Relaxed crystal structures

Na5LuW4O16 (I41/a), relaxed in r2SCAN:
{"group": "I4_1/a", "origin": 2, "cell": {"a": 11.374, "c": 11.205}, "sites": [["Na", "4a", 0, 0.25, 0.125], ["Na", "16f", 0.119, 0.0441, 0.8457], ["Lu", "4b", 0, 0.25, 0.625], ["W", "16f", 0.0915, 0.0665, 0.3665], ["O", "16f", 0.0314, 0.3975, 0.2757], ["O", "16f", 0.0604, 0.3636, 0.786], ["O", "16f", 0.0791, 0.4261, 0.557], ["O", "16f", 0.1838, 0.4645, 0.9785]]}

Na5LuW4O16 (C2/m), relaxed in r2SCAN:
{"group": "C2/m", "cell": {"a": 11.579, "b": 6.204, "c": 10.943, "beta": 106.27}, "sites": [["Lu", "2a", 0, 0, 0], ["Na", "4i", 0.2699, 0, 0.2263], ["Na", "2d", 0, 0.5, 0.5], ["Na", "4f", 0.25, 0.25, 0.5], ["W", "4i", 0.945, 0, 0.3171], ["W", "4i", 0.4185, 0, 0.8164], ["O", "4i", 0.9044, 0, 0.1472], ["O", "4i", 0.1044, 0, 0.3759], ["O", "8j", 0.8838, 0.2345, 0.3697], ["O", "4i", 0.3649, 0, 0.6473], ["O", "4i", 0.5738, 0, 0.8565], ["O", "8j", 0.3785, 0.2486, 0.8819]]}

Na5LuW4O16 (C2/m), relaxed in r2SCAN:
{"group": "C2/m", "cell": {"a": 10.759, "b": 6.441, "c": 11.775, "beta": 111.59}, "sites": [["Lu", "2a", 0, 0, 0], ["Na", "2d", 0, 0.5, 0.5], ["Na", "8j", 0.0018, 0.2459, 0.2709], ["W", "4i", 0.6898, 0, 0.0656], ["W", "4i", 0.1908, 0, 0.5674], ["O", "4i", 0.6308, 0, 0.9078], ["O", "4i", 0.8721, 0, 0.113], ["O", "8j", 0.6235, 0.2329, 0.1058], ["O", "4i", 0.1233, 0, 0.4053], ["O", "4i", 0.3705, 0, 0.6235], ["O", "8j", 0.1376, 0.2229, 0.6255]]}

Na5LuW4O16 (P2/m), relaxed in r2SCAN:
{"group": "P2/m", "cell": {"a": 6.355, "b": 6.423, "c": 9.29, "beta": 84.55}, "sites": [["Lu", "1a", 0, 0, 0], ["Na", "1h", 0.5, 0.5, 0.5], ["Na", "4o", 0.2484, 0.2523, 0.2666], ["W", "2m", 0.7514, 0, 0.3707], ["W", "2n", 0.2494, 0.5, 0.8814], ["O", "2m", 0.5242, 0, 0.2757], ["O", "2m", 0.9879, 0, 0.2372], ["O", "4o", 0.7489, 0.2224, 0.4815], ["O", "2n", 0.0363, 0.5, 0.7758], ["O", "2n", 0.4884, 0.5, 0.7657], ["O", "4o", 0.2304, 0.2664, 0.9904]]}

Na5LuW4O16 (C2/m), relaxed in LDA:
{"group": "C2/m", "cell": {"a": 11.23, "b": 6.13, "c": 10.782, "beta": 105.99}, "sites": [["Lu", "2a", 0, 0, 0], ["Na", "4i", 0.2666, 0, 0.2328], ["Na", "2d", 0, 0.5, 0.5], ["Na", "4f", 0.25, 0.25, 0.5], ["W", "4i", 0.9463, 0, 0.3176], ["W", "4i", 0.4193, 0, 0.8162], ["O", "4i", 0.901, 0, 0.1461], ["O", "4i", 0.1104, 0, 0.3733], ["O", "8j", 0.8844, 0.2363, 0.3723], ["O", "4i", 0.3653, 0, 0.6452], ["O", "4i", 0.5789, 0, 0.8568], ["O", "8j", 0.3778, 0.2506, 0.882]]}
